Relaxed structures from a DFT study of these cases:
- a 2-atom Ni cluster on bare tetragonal W2N(001), of the β-Mo2N type
- a single Ni adatom on bare tetragonal W2N(001), of the β-Mo2N type
- a 3-atom Ni cluster on bare tetragonal W2N(001), of the β-Mo2N type
- a 4-atom Ni cluster on bare tetragonal W2N(001), of the β-Mo2N type
- a 5-atom Ni cluster on bare tetragonal W2N(001), of the β-Mo2N type
- a 6-atom Ni cluster on bare tetragonal W2N(001), of the β-Mo2N type

They can include metastable forms and reference structures, such as a clean host or a free molecule. Learned potentials proposed many of the starting structures, and made any amorphous part.

A slab (N32NiW64), relaxed in PBEsol with the first 48 atoms held:
97
Lattice="12.1025 0 0 0 12.1025 0 0 0 24.8" pbc="T T F"
W 3.026 0 2
W 9.077 0 2
W 0 3.026 2
W 6.051 3.026 2
W 3.026 6.051 2
W 9.077 6.051 2
W 0 9.077 2
W 6.051 9.077 2
N 4.538 1.513 2.143
N 10.59 1.513 2.143
N 1.513 4.538 2.143
N 7.564 4.538 2.143
N 4.538 7.564 2.143
N 10.59 7.564 2.143
N 1.513 10.59 2.143
N 7.564 10.59 2.143
W 0 0 2.286
W 6.051 0 2.286
W 3.026 3.026 2.286
W 9.077 3.026 2.286
W 0 6.051 2.286
W 6.051 6.051 2.286
W 3.026 9.077 2.286
W 9.077 9.077 2.286
W 1.513 1.513 3.96
W 7.564 1.513 3.96
W 4.538 4.538 3.96
W 10.59 4.538 3.96
W 1.513 7.564 3.96
W 7.564 7.564 3.96
W 4.538 10.59 3.96
W 10.59 10.59 3.96
N 3.026 0 4.103
N 9.077 0 4.103
N 0 3.026 4.103
N 6.051 3.026 4.103
N 3.026 6.051 4.103
N 9.077 6.051 4.103
N 0 9.077 4.103
N 6.051 9.077 4.103
W 4.538 1.513 4.246
W 10.59 1.513 4.246
W 1.513 4.538 4.246
W 7.564 4.538 4.246
W 4.538 7.564 4.246
W 10.59 7.564 4.246
W 1.513 10.59 4.246
W 7.564 10.59 4.246
W 6.052 0.003 6.132
N 1.519 1.507 6.068
N 7.568 1.513 6.066
W 3.028 3.026 6.132
W 9.089 3.03 6.126
N 4.539 4.542 6.066
N 10.59 4.538 6.068
W 12.098 6.039 6.126
W 6.056 6.063 6.126
N 1.512 7.561 6.066
N 7.564 7.565 6.068
W 3.023 9.076 6.132
W 9.065 9.072 6.125
N 4.532 10.596 6.068
N 10.586 10.589 6.066
W -0.001 12.1 6.132
W 3.026 0 6.324
W 9.077 0 6.321
W 0.016 3.009 6.313
W 6.04 3.015 6.315
W 3.026 6.051 6.321
W 0.011 9.088 6.315
W 6.035 9.093 6.313
W 9.077 6.051 6.352
W 4.54 1.515 7.971
W 10.595 1.512 7.97
W 1.514 4.532 7.97
W 7.545 4.519 8.029
W 4.537 7.57 7.97
W 10.609 7.584 8.029
W 1.511 10.587 7.971
W 7.559 10.591 7.97
W 1.513 1.512 8.067
W 7.554 1.515 8.064
W 4.541 4.529 8.064
W 10.622 4.507 8.096
W 1.51 7.573 8.064
W 7.532 7.595 8.096
W 4.538 10.591 8.067
W 10.6 10.588 8.064
N 6.043 0.004 8.332
N 3.03 3.017 8.331
N 9.085 2.987 8.292
N 0.039 6.043 8.293
N 6.012 6.06 8.293
N 3.021 9.085 8.331
N 9.068 9.116 8.292
N 0.008 12.098 8.332
Ni 9.077 6.051 9.242

A slab (N32NiW64), relaxed in PBEsol with the first 48 atoms held:
97
Lattice="12.1025 0 0 0 12.1025 0 0 0 24.8" pbc="T T F"
W 3.026 0 2
W 9.077 0 2
W 0 3.026 2
W 6.051 3.026 2
W 3.026 6.051 2
W 9.077 6.051 2
W 0 9.077 2
W 6.051 9.077 2
N 4.538 1.513 2.143
N 10.59 1.513 2.143
N 1.513 4.538 2.143
N 7.564 4.538 2.143
N 4.538 7.564 2.143
N 10.59 7.564 2.143
N 1.513 10.59 2.143
N 7.564 10.59 2.143
W 0 0 2.286
W 6.051 0 2.286
W 3.026 3.026 2.286
W 9.077 3.026 2.286
W 0 6.051 2.286
W 6.051 6.051 2.286
W 3.026 9.077 2.286
W 9.077 9.077 2.286
W 1.513 1.513 3.96
W 7.564 1.513 3.96
W 4.538 4.538 3.96
W 10.59 4.538 3.96
W 1.513 7.564 3.96
W 7.564 7.564 3.96
W 4.538 10.59 3.96
W 10.59 10.59 3.96
N 3.026 0 4.103
N 9.077 0 4.103
N 0 3.026 4.103
N 6.051 3.026 4.103
N 3.026 6.051 4.103
N 9.077 6.051 4.103
N 0 9.077 4.103
N 6.051 9.077 4.103
W 4.538 1.513 4.246
W 10.59 1.513 4.246
W 1.513 4.538 4.246
W 7.564 4.538 4.246
W 4.538 7.564 4.246
W 10.59 7.564 4.246
W 1.513 10.59 4.246
W 7.564 10.59 4.246
N 1.517 1.502 6.059
N 7.593 1.533 6.087
W 3.026 3.03 6.121
N 4.542 4.54 6.059
N 10.596 4.539 6.096
W 6.016 6.097 6.086
W 12.09 6.059 6.131
N 1.51 7.572 6.067
N 7.581 7.556 6.06
W 3.017 9.077 6.116
W 9.086 9.075 6.13
N 4.55 10.589 6.07
N 10.586 10.594 6.064
W 0.025 12.062 6.1
W 6.047 12.08 6.121
W 9.087 3.05 6.241
W 9.056 0.004 6.346
W 0.032 3.021 6.308
W 6.051 3.002 6.311
W 3.025 6.053 6.312
W 9.127 6.064 6.347
W 0 9.074 6.328
W 6.039 9.07 6.314
W 3.01 12.069 6.307
W 4.523 1.503 7.945
W 7.456 4.627 7.898
W 1.568 4.545 7.952
W 4.53 7.563 7.963
W 10.584 7.581 7.981
W 1.514 10.587 7.972
W 7.564 10.565 7.961
W 7.357 1.321 8.083
W 1.574 1.476 8.05
W 10.76 1.544 8.073
W 4.528 4.516 8.05
W 1.539 7.56 8.06
W 7.555 7.568 8.054
W 4.49 10.534 8.067
W 10.575 10.586 8.062
W 10.811 4.542 8.158
N 3.027 3.015 8.327
N 0.054 6.117 8.35
N 5.99 6.101 8.323
N 3.006 9.052 8.336
N 9.071 9.073 8.337
N 0.04 12.05 8.317
N 5.931 11.97 8.386
Ni 8.797 3.023 8.947
N 10.61 2.997 9.33

A slab (N32NiW64, net moment 0.3 μB), relaxed in r2SCAN+rVV10 with the first 48 atoms held:
97
Lattice="12.1025 0 0 0 12.1025 0 0 0 24.8" pbc="T T F"
W 3.026 0 2
W 9.077 0 2
W 0 3.026 2
W 6.051 3.026 2
W 3.026 6.051 2
W 9.077 6.051 2
W 0 9.077 2
W 6.051 9.077 2
N 4.538 1.513 2.143
N 10.59 1.513 2.143
N 1.513 4.538 2.143
N 7.564 4.538 2.143
N 4.538 7.564 2.143
N 10.59 7.564 2.143
N 1.513 10.59 2.143
N 7.564 10.59 2.143
W 0 0 2.286
W 6.051 0 2.286
W 3.026 3.026 2.286
W 9.077 3.026 2.286
W 0 6.051 2.286
W 6.051 6.051 2.286
W 3.026 9.077 2.286
W 9.077 9.077 2.286
W 1.513 1.513 3.96
W 7.564 1.513 3.96
W 4.538 4.538 3.96
W 10.59 4.538 3.96
W 1.513 7.564 3.96
W 7.564 7.564 3.96
W 4.538 10.59 3.96
W 10.59 10.59 3.96
N 3.026 0 4.103
N 9.077 0 4.103
N 0 3.026 4.103
N 6.051 3.026 4.103
N 3.026 6.051 4.103
N 9.077 6.051 4.103
N 0 9.077 4.103
N 6.051 9.077 4.103
W 4.538 1.513 4.246
W 10.59 1.513 4.246
W 1.513 4.538 4.246
W 7.564 4.538 4.246
W 4.538 7.564 4.246
W 10.59 7.564 4.246
W 1.513 10.59 4.246
W 7.564 10.59 4.246
W 6.052 0.003 6.136
N 1.519 1.507 6.072
N 7.568 1.514 6.07
W 3.029 3.026 6.136
W 9.089 3.032 6.127
N 4.54 4.543 6.07
N 10.59 4.538 6.073
W 12.096 6.039 6.128
W 6.058 6.064 6.128
N 1.512 7.56 6.07
N 7.564 7.564 6.073
W 3.023 9.076 6.136
W 9.064 9.071 6.127
N 4.532 10.596 6.072
N 10.586 10.588 6.07
W -0.001 12.1 6.136
W 3.026 0 6.341
W 9.077 0 6.337
W 0.017 3.009 6.33
W 6.041 3.015 6.332
W 3.026 6.051 6.337
W 0.01 9.087 6.332
W 6.035 9.094 6.33
W 9.077 6.051 6.374
W 4.54 1.515 7.974
W 10.595 1.512 7.972
W 1.514 4.533 7.972
W 7.546 4.519 8.037
W 4.537 7.57 7.972
W 10.608 7.583 8.037
W 1.511 10.587 7.974
W 7.559 10.591 7.972
W 1.513 1.512 8.08
W 7.553 1.515 8.077
W 4.541 4.529 8.077
W 10.623 4.506 8.112
W 1.51 7.574 8.077
W 7.531 7.597 8.112
W 4.539 10.59 8.08
W 10.6 10.588 8.077
N 9.086 2.985 8.307
N 0.041 6.042 8.308
N 6.01 6.06 8.308
N 9.068 9.118 8.307
N 6.043 0.005 8.355
N 3.03 3.017 8.354
N 3.021 9.085 8.354
N 0.009 12.098 8.355
Ni 9.077 6.051 9.255

A slab (N32NiW64), relaxed in RPBE with the first 48 atoms held:
97
Lattice="12.1025 0 0 0 12.1025 0 0 0 24.8" pbc="T T F"
W 3.026 0 2
W 9.077 0 2
W 0 3.026 2
W 6.051 3.026 2
W 3.026 6.051 2
W 9.077 6.051 2
W 0 9.077 2
W 6.051 9.077 2
N 4.538 1.513 2.143
N 10.59 1.513 2.143
N 1.513 4.538 2.143
N 7.564 4.538 2.143
N 4.538 7.564 2.143
N 10.59 7.564 2.143
N 1.513 10.59 2.143
N 7.564 10.59 2.143
W 0 0 2.286
W 6.051 0 2.286
W 3.026 3.026 2.286
W 9.077 3.026 2.286
W 0 6.051 2.286
W 6.051 6.051 2.286
W 3.026 9.077 2.286
W 9.077 9.077 2.286
W 1.513 1.513 3.96
W 7.564 1.513 3.96
W 4.538 4.538 3.96
W 10.59 4.538 3.96
W 1.513 7.564 3.96
W 7.564 7.564 3.96
W 4.538 10.59 3.96
W 10.59 10.59 3.96
N 3.026 0 4.103
N 9.077 0 4.103
N 0 3.026 4.103
N 6.051 3.026 4.103
N 3.026 6.051 4.103
N 9.077 6.051 4.103
N 0 9.077 4.103
N 6.051 9.077 4.103
W 4.538 1.513 4.246
W 10.59 1.513 4.246
W 1.513 4.538 4.246
W 7.564 4.538 4.246
W 4.538 7.564 4.246
W 10.59 7.564 4.246
W 1.513 10.59 4.246
W 7.564 10.59 4.246
N 1.517 1.509 6.134
N 7.566 1.511 6.13
N 4.537 4.54 6.13
N 10.592 4.536 6.142
N 1.514 7.562 6.13
N 7.562 7.566 6.142
N 4.535 10.594 6.134
N 10.588 10.591 6.13
W -0.001 -0.001 6.213
W 6.053 0.001 6.213
W 3.026 3.027 6.214
W 9.086 3.029 6.206
W 12.099 6.043 6.206
W 6.055 6.06 6.206
W 3.025 9.076 6.213
W 9.068 9.073 6.206
W 3.026 0 6.411
W 9.077 0 6.413
W 0.011 3.015 6.408
W 6.041 3.015 6.398
W 3.026 6.051 6.414
W 9.077 6.051 6.405
W 0.011 9.088 6.397
W 6.04 9.088 6.408
W 4.542 1.516 8.088
W 10.594 1.516 8.087
W 1.509 4.534 8.087
W 7.578 4.552 8.14
W 4.542 7.569 8.087
W 10.576 7.551 8.14
W 1.51 10.586 8.088
W 7.56 10.586 8.086
W 1.512 1.513 8.175
W 7.547 1.52 8.17
W 4.546 4.522 8.17
W 10.57 4.558 8.211
W 7.584 7.544 8.211
W 1.506 7.581 8.17
W 4.539 10.589 8.175
W 10.607 10.583 8.17
N 9.083 2.99 8.441
N 0.036 6.046 8.441
N 6.015 6.057 8.441
N 9.071 9.113 8.441
N 6.045 0.004 8.489
N 3.029 3.019 8.49
N 3.022 9.084 8.489
N 0.007 12.099 8.49
Ni 9.077 6.051 9.681

A slab (N32Ni2W64), relaxed in PBEsol with the first 48 atoms held:
98
Lattice="12.1025 0 0 0 12.1025 0 0 0 24.8" pbc="T T F"
W 3.026 0 2
W 9.077 0 2
W 0 3.026 2
W 6.051 3.026 2
W 3.026 6.051 2
W 9.077 6.051 2
W 0 9.077 2
W 6.051 9.077 2
N 4.538 1.513 2.143
N 10.59 1.513 2.143
N 1.513 4.538 2.143
N 7.564 4.538 2.143
N 4.538 7.564 2.143
N 10.59 7.564 2.143
N 1.513 10.59 2.143
N 7.564 10.59 2.143
W 0 0 2.286
W 6.051 0 2.286
W 3.026 3.026 2.286
W 9.077 3.026 2.286
W 0 6.051 2.286
W 6.051 6.051 2.286
W 3.026 9.077 2.286
W 9.077 9.077 2.286
W 1.513 1.513 3.96
W 7.564 1.513 3.96
W 4.538 4.538 3.96
W 10.59 4.538 3.96
W 1.513 7.564 3.96
W 7.564 7.564 3.96
W 4.538 10.59 3.96
W 10.59 10.59 3.96
N 3.026 0 4.103
N 9.077 0 4.103
N 0 3.026 4.103
N 6.051 3.026 4.103
N 3.026 6.051 4.103
N 9.077 6.051 4.103
N 0 9.077 4.103
N 6.051 9.077 4.103
W 4.538 1.513 4.246
W 10.59 1.513 4.246
W 1.513 4.538 4.246
W 7.564 4.538 4.246
W 4.538 7.564 4.246
W 10.59 7.564 4.246
W 1.513 10.59 4.246
W 7.564 10.59 4.246
N 1.518 1.513 6.105
N 7.567 1.517 6.064
W 3.011 3.041 6.131
W 9.076 3.036 6.122
N 4.542 4.537 6.062
N 10.593 4.535 6.064
W 6.061 6.055 6.13
W 12.079 6.054 6.113
N 1.514 7.566 6.06
N 7.56 7.569 6.069
W 3.031 9.077 6.124
W 9.071 9.073 6.121
N 4.549 10.588 6.066
N 10.585 10.587 6.066
W 6.061 12.094 6.13
W 12.074 12.096 6.121
W 3.053 0.004 6.321
W 6.071 3.046 6.311
W 3.063 6.076 6.304
W 9.075 6.072 6.312
W 12.085 9.049 6.309
W 6.064 9.093 6.324
W 9.054 12.081 6.315
W 0 3.008 6.373
W 4.561 1.516 7.97
W 10.535 1.509 8.026
W 7.584 4.543 7.968
W 1.55 4.606 8.041
W 4.54 7.583 7.963
W 10.594 7.562 7.972
W 1.527 10.536 7.954
W 7.574 10.587 7.977
W 1.395 1.246 8.137
W 7.539 1.501 8.062
W 10.566 4.546 8.091
W 4.627 4.643 8.063
W 1.532 7.532 8.055
W 7.579 7.575 8.066
W 10.567 10.549 8.061
W 4.537 10.606 8.065
N 3.24 3.087 8.214
N 9.031 3.026 8.296
N 12.084 6.083 8.288
N 3.035 9.064 8.322
N 9.066 9.066 8.34
N 12.029 11.972 8.338
N 6.071 12.068 8.344
N 6.104 6.113 8.354
Ni 0.049 3.013 9.21
Ni 2.329 2.781 9.742

A slab (N32Ni2W64), relaxed in PBEsol with the first 48 atoms held:
98
Lattice="12.1025 0 0 0 12.1025 0 0 0 24.8" pbc="T T F"
W 3.026 0 2
W 9.077 0 2
W 0 3.026 2
W 6.051 3.026 2
W 3.026 6.051 2
W 9.077 6.051 2
W 0 9.077 2
W 6.051 9.077 2
N 4.538 1.513 2.143
N 10.59 1.513 2.143
N 1.513 4.538 2.143
N 7.564 4.538 2.143
N 4.538 7.564 2.143
N 10.59 7.564 2.143
N 1.513 10.59 2.143
N 7.564 10.59 2.143
W 0 0 2.286
W 6.051 0 2.286
W 3.026 3.026 2.286
W 9.077 3.026 2.286
W 0 6.051 2.286
W 6.051 6.051 2.286
W 3.026 9.077 2.286
W 9.077 9.077 2.286
W 1.513 1.513 3.96
W 7.564 1.513 3.96
W 4.538 4.538 3.96
W 10.59 4.538 3.96
W 1.513 7.564 3.96
W 7.564 7.564 3.96
W 4.538 10.59 3.96
W 10.59 10.59 3.96
N 3.026 0 4.103
N 9.077 0 4.103
N 0 3.026 4.103
N 6.051 3.026 4.103
N 3.026 6.051 4.103
N 9.077 6.051 4.103
N 0 9.077 4.103
N 6.051 9.077 4.103
W 4.538 1.513 4.246
W 10.59 1.513 4.246
W 1.513 4.538 4.246
W 7.564 4.538 4.246
W 4.538 7.564 4.246
W 10.59 7.564 4.246
W 1.513 10.59 4.246
W 7.564 10.59 4.246
N 1.509 1.516 6.065
N 7.559 1.508 6.066
W 3.03 3.001 6.117
W 9.066 2.997 6.118
N 4.541 4.539 6.062
N 10.588 4.545 6.103
W 0.014 6.04 6.128
W 6.053 6.056 6.122
N 1.512 7.568 6.061
N 7.563 7.575 6.066
W 3.032 9.086 6.129
W 9.071 9.085 6.131
N 4.543 10.586 6.069
N 10.594 10.592 6.063
W 0.011 12.1 6.118
W 6.047 12.096 6.12
W 3.046 0 6.313
W 6.022 3.01 6.311
W 3.05 6.091 6.303
W 9.081 6.076 6.323
W 0.019 9.097 6.312
W 6.067 9.09 6.324
W 9.053 12.078 6.315
W 12.084 3.029 6.368
W 4.54 1.514 7.972
W 10.594 1.457 8.023
W 1.568 4.58 8.037
W 7.51 4.553 7.953
W 4.559 7.562 7.962
W 10.6 7.581 7.972
W 1.515 10.615 7.966
W 7.562 10.6 7.976
W 1.522 1.51 8.091
W 7.525 1.489 8.06
W 10.325 4.41 8.135
W 4.494 4.557 8.056
W 7.58 7.565 8.065
W 1.618 7.662 8.061
W 4.546 10.606 8.066
W 10.572 10.563 8.061
N 0.079 6.26 8.213
N 8.945 2.949 8.336
N 3.057 3.006 8.296
N 6.037 6.059 8.319
N 9.045 9.093 8.344
N 0.003 12.059 8.288
N 6.042 12.09 8.34
N 3.089 9.132 8.355
Ni 12.086 3.077 9.234
Ni 11.822 5.366 9.74

A slab (N32Ni2W64), relaxed in PBEsol with the first 48 atoms held:
98
Lattice="12.1025 0 0 0 12.1025 0 0 0 24.8" pbc="T T F"
W 3.026 0 2
W 9.077 0 2
W 0 3.026 2
W 6.051 3.026 2
W 3.026 6.051 2
W 9.077 6.051 2
W 0 9.077 2
W 6.051 9.077 2
N 4.538 1.513 2.143
N 10.59 1.513 2.143
N 1.513 4.538 2.143
N 7.564 4.538 2.143
N 4.538 7.564 2.143
N 10.59 7.564 2.143
N 1.513 10.59 2.143
N 7.564 10.59 2.143
W 0 0 2.286
W 6.051 0 2.286
W 3.026 3.026 2.286
W 9.077 3.026 2.286
W 0 6.051 2.286
W 6.051 6.051 2.286
W 3.026 9.077 2.286
W 9.077 9.077 2.286
W 1.513 1.513 3.96
W 7.564 1.513 3.96
W 4.538 4.538 3.96
W 10.59 4.538 3.96
W 1.513 7.564 3.96
W 7.564 7.564 3.96
W 4.538 10.59 3.96
W 10.59 10.59 3.96
N 3.026 0 4.103
N 9.077 0 4.103
N 0 3.026 4.103
N 6.051 3.026 4.103
N 3.026 6.051 4.103
N 9.077 6.051 4.103
N 0 9.077 4.103
N 6.051 9.077 4.103
W 4.538 1.513 4.246
W 10.59 1.513 4.246
W 1.513 4.538 4.246
W 7.564 4.538 4.246
W 4.538 7.564 4.246
W 10.59 7.564 4.246
W 1.513 10.59 4.246
W 7.564 10.59 4.246
N 1.516 7.557 6.049
W 6.035 -0.001 6.125
W 12.1 0.019 6.117
N 1.504 1.518 6.063
N 7.57 1.511 6.057
W 3.024 3.031 6.125
W 9.109 3.002 6.099
N 4.536 4.529 6.084
N 10.605 4.524 6.056
W 0.004 6.038 6.117
N 7.55 7.541 6.103
W 2.975 9.138 6.077
W 9.069 9.109 6.129
N 4.532 10.592 6.058
N 10.585 10.588 6.067
W 6.037 6.05 6.239
W 3.018 0.02 6.309
W 9.116 0.024 6.309
W 0.002 3.021 6.328
W 6.04 2.98 6.309
W 2.987 5.974 6.312
W 9.097 6.03 6.297
W 0.031 9.117 6.293
W 6.076 9.08 6.35
W 4.363 7.605 7.927
W 4.524 1.474 7.962
W 7.604 1.458 8.049
W 10.585 1.522 7.975
W 1.498 4.538 7.975
W 1.494 7.569 8.041
W 10.672 7.572 7.951
W 1.517 10.604 7.965
W 7.594 10.603 8.028
W 1.52 1.498 8.058
W 7.522 4.435 8.056
W 10.579 4.563 8.054
W 7.93 7.64 8.106
W 4.597 10.619 8.079
W 10.668 10.638 8.062
W 4.543 4.382 8.15
N 0.026 0.043 8.342
N 6.062 0.036 8.317
N 2.978 2.996 8.341
N 9.108 3.008 8.312
N 0.013 6.037 8.332
N 2.95 9.148 8.273
N 9.261 9.187 8.356
Ni 6.068 6.389 9.065
Ni 6.072 8.838 9.074
N 6.074 4.563 9.33

A slab (N32Ni2W64, net moment 0.1 μB), relaxed in r2SCAN+rVV10 with the first 48 atoms held:
98
Lattice="12.1025 0 0 0 12.1025 0 0 0 24.8" pbc="T T F"
W 3.026 0 2
W 9.077 0 2
W 0 3.026 2
W 6.051 3.026 2
W 3.026 6.051 2
W 9.077 6.051 2
W 0 9.077 2
W 6.051 9.077 2
N 4.538 1.513 2.143
N 10.59 1.513 2.143
N 1.513 4.538 2.143
N 7.564 4.538 2.143
N 4.538 7.564 2.143
N 10.59 7.564 2.143
N 1.513 10.59 2.143
N 7.564 10.59 2.143
W 0 0 2.286
W 6.051 0 2.286
W 3.026 3.026 2.286
W 9.077 3.026 2.286
W 0 6.051 2.286
W 6.051 6.051 2.286
W 3.026 9.077 2.286
W 9.077 9.077 2.286
W 1.513 1.513 3.96
W 7.564 1.513 3.96
W 4.538 4.538 3.96
W 10.59 4.538 3.96
W 1.513 7.564 3.96
W 7.564 7.564 3.96
W 4.538 10.59 3.96
W 10.59 10.59 3.96
N 3.026 0 4.103
N 9.077 0 4.103
N 0 3.026 4.103
N 6.051 3.026 4.103
N 3.026 6.051 4.103
N 9.077 6.051 4.103
N 0 9.077 4.103
N 6.051 9.077 4.103
W 4.538 1.513 4.246
W 10.59 1.513 4.246
W 1.513 4.538 4.246
W 7.564 4.538 4.246
W 4.538 7.564 4.246
W 10.59 7.564 4.246
W 1.513 10.59 4.246
W 7.564 10.59 4.246
N 1.525 1.52 6.122
N 7.572 1.521 6.069
W 3.011 3.041 6.104
W 9.075 3.04 6.119
N 4.543 4.536 6.065
N 10.594 4.538 6.066
W 6.06 6.052 6.137
W 12.074 6.055 6.115
N 1.514 7.567 6.065
N 7.559 7.569 6.076
W 3.03 9.079 6.124
W 9.067 9.073 6.123
N 4.551 10.589 6.07
N 10.588 10.59 6.071
W 6.062 12.098 6.134
W 12.07 12.098 6.123
W 3.058 0.011 6.34
W 6.076 3.053 6.327
W 3.075 6.084 6.315
W 9.077 6.075 6.331
W 12.073 9.036 6.323
W 6.071 9.101 6.343
W 9.044 12.07 6.334
W 12.094 3.001 6.393
W 4.556 1.533 7.974
W 10.531 1.519 8.034
W 7.589 4.537 7.971
W 1.563 4.605 8.04
W 4.536 7.589 7.962
W 10.596 7.56 7.977
W 1.528 10.52 7.952
W 7.571 10.591 7.984
W 7.523 1.495 8.075
W 10.579 4.533 8.105
W 4.649 4.668 8.075
W 1.538 7.516 8.067
W 7.583 7.573 8.08
W 10.553 10.531 8.072
W 4.531 10.615 8.077
W 1.369 1.19 8.156
N 3.239 3.122 8.19
N 9.027 3.021 8.307
N 12.075 6.081 8.305
N 3.035 9.061 8.341
N 6.117 6.127 8.391
N 9.055 9.06 8.371
N 11.996 11.941 8.363
N 6.061 12.067 8.369
Ni 0.082 3.009 9.21
Ni 2.374 2.69 9.711

A slab (N32Ni2W64), relaxed in RPBE with the first 48 atoms held:
98
Lattice="12.1025 0 0 0 12.1025 0 0 0 24.8" pbc="T T F"
W 3.026 0 2
W 9.077 0 2
W 0 3.026 2
W 6.051 3.026 2
W 3.026 6.051 2
W 9.077 6.051 2
W 0 9.077 2
W 6.051 9.077 2
N 4.538 1.513 2.143
N 10.59 1.513 2.143
N 1.513 4.538 2.143
N 7.564 4.538 2.143
N 4.538 7.564 2.143
N 10.59 7.564 2.143
N 1.513 10.59 2.143
N 7.564 10.59 2.143
W 0 0 2.286
W 6.051 0 2.286
W 3.026 3.026 2.286
W 9.077 3.026 2.286
W 0 6.051 2.286
W 6.051 6.051 2.286
W 3.026 9.077 2.286
W 9.077 9.077 2.286
W 1.513 1.513 3.96
W 7.564 1.513 3.96
W 4.538 4.538 3.96
W 10.59 4.538 3.96
W 1.513 7.564 3.96
W 7.564 7.564 3.96
W 4.538 10.59 3.96
W 10.59 10.59 3.96
N 3.026 0 4.103
N 9.077 0 4.103
N 0 3.026 4.103
N 6.051 3.026 4.103
N 3.026 6.051 4.103
N 9.077 6.051 4.103
N 0 9.077 4.103
N 6.051 9.077 4.103
W 4.538 1.513 4.246
W 10.59 1.513 4.246
W 1.513 4.538 4.246
W 7.564 4.538 4.246
W 4.538 7.564 4.246
W 10.59 7.564 4.246
W 1.513 10.59 4.246
W 7.564 10.59 4.246
N 7.567 1.515 6.126
N 4.538 4.536 6.127
N 10.591 4.538 6.132
N 1.513 7.566 6.127
N 7.558 7.564 6.134
N 4.544 10.588 6.133
N 10.591 10.584 6.131
N 1.521 1.515 6.165
W 3.014 3.035 6.191
W 9.077 3.037 6.199
W 6.048 6.052 6.212
W 12.08 6.056 6.192
W 3.024 9.081 6.212
W 9.073 9.072 6.203
W 0 12.099 6.205
W 6.057 12.099 6.208
W 0.001 3.014 6.424
W 6.058 3.029 6.403
W 3.046 6.065 6.394
W 9.071 6.066 6.405
W 6.056 9.081 6.41
W 12.098 9.067 6.406
W 3.038 12.098 6.419
W 9.059 12.08 6.395
W 4.557 1.506 8.087
W 10.572 1.534 8.135
W 7.577 4.542 8.08
W 4.536 7.571 8.08
W 10.589 7.565 8.087
W 1.524 10.578 8.079
W 7.579 10.587 8.09
W 7.556 1.485 8.164
W 10.607 4.517 8.206
W 1.52 4.552 8.168
W 4.591 4.604 8.174
W 1.532 7.54 8.163
W 7.576 7.563 8.173
W 4.541 10.589 8.173
W 10.578 10.582 8.167
W 1.409 1.415 8.258
N 3.167 3.022 8.352
N 9.028 3.03 8.434
N 12.089 6.084 8.439
N 6.078 6.091 8.509
N 3.027 9.07 8.487
N 9.074 9.076 8.494
N 12.067 12.029 8.482
N 6.072 12.066 8.498
Ni 12.089 3.021 9.639
Ni 2.339 2.933 10.043

A slab (N32Ni3W64), relaxed in PBEsol with the first 48 atoms held:
99
Lattice="12.1025 0 0 0 12.1025 0 0 0 24.8" pbc="T T F"
W 3.026 0 2
W 9.077 0 2
W 0 3.026 2
W 6.051 3.026 2
W 3.026 6.051 2
W 9.077 6.051 2
W 0 9.077 2
W 6.051 9.077 2
N 4.538 1.513 2.143
N 10.59 1.513 2.143
N 1.513 4.538 2.143
N 7.564 4.538 2.143
N 4.538 7.564 2.143
N 10.59 7.564 2.143
N 1.513 10.59 2.143
N 7.564 10.59 2.143
W 0 0 2.286
W 6.051 0 2.286
W 3.026 3.026 2.286
W 9.077 3.026 2.286
W 0 6.051 2.286
W 6.051 6.051 2.286
W 3.026 9.077 2.286
W 9.077 9.077 2.286
W 1.513 1.513 3.96
W 7.564 1.513 3.96
W 4.538 4.538 3.96
W 10.59 4.538 3.96
W 1.513 7.564 3.96
W 7.564 7.564 3.96
W 4.538 10.59 3.96
W 10.59 10.59 3.96
N 3.026 0 4.103
N 9.077 0 4.103
N 0 3.026 4.103
N 6.051 3.026 4.103
N 3.026 6.051 4.103
N 9.077 6.051 4.103
N 0 9.077 4.103
N 6.051 9.077 4.103
W 4.538 1.513 4.246
W 10.59 1.513 4.246
W 1.513 4.538 4.246
W 7.564 4.538 4.246
W 4.538 7.564 4.246
W 10.59 7.564 4.246
W 1.513 10.59 4.246
W 7.564 10.59 4.246
W 6.088 0.037 6.098
W 12.09 0.026 6.119
N 1.507 1.516 6.066
N 7.574 1.523 6.061
W 3.011 3.028 6.111
W 9.085 3.034 6.114
N 4.536 4.538 6.058
N 10.589 4.538 6.065
W 6.077 6.039 6.119
W 12.09 6.039 6.124
N 1.508 7.559 6.052
N 7.567 7.558 6.065
W 3.02 9.071 6.125
W 9.079 9.062 6.111
N 4.536 10.587 6.108
N 10.589 10.587 6.058
W 9.118 0.028 6.305
W 12.081 3.019 6.315
W 6.079 3.067 6.305
W 2.971 6.008 6.296
W 9.07 6.029 6.314
W 12.06 9.023 6.296
W 6.049 9.07 6.339
W 3.019 12.101 6.34
W 10.587 1.512 7.978
W 4.521 1.594 8.019
W 1.51 4.504 7.971
W 7.563 4.536 7.978
W 1.387 7.438 8.049
W 4.478 7.518 8.027
W 10.555 7.561 7.97
W 1.466 10.529 8.027
W 7.645 10.572 8.019
W 1.516 1.478 8.092
W 7.626 1.574 8.053
W 10.576 4.525 8.061
W 4.537 4.585 8.054
W 7.528 7.567 8.092
W 10.636 10.588 8.053
W 4.82 10.869 8.132
N 2.838 8.89 8.211
N 12.064 0.027 8.31
N 6.217 0.165 8.314
N 3.011 3.07 8.289
N 6.078 6.013 8.31
N 9.121 9.062 8.288
N 9.105 3.054 8.35
N 12.029 5.978 8.361
Ni 5.935 9.067 9.295
Ni 3.016 11.985 9.292
Ni 3.573 9.624 9.703
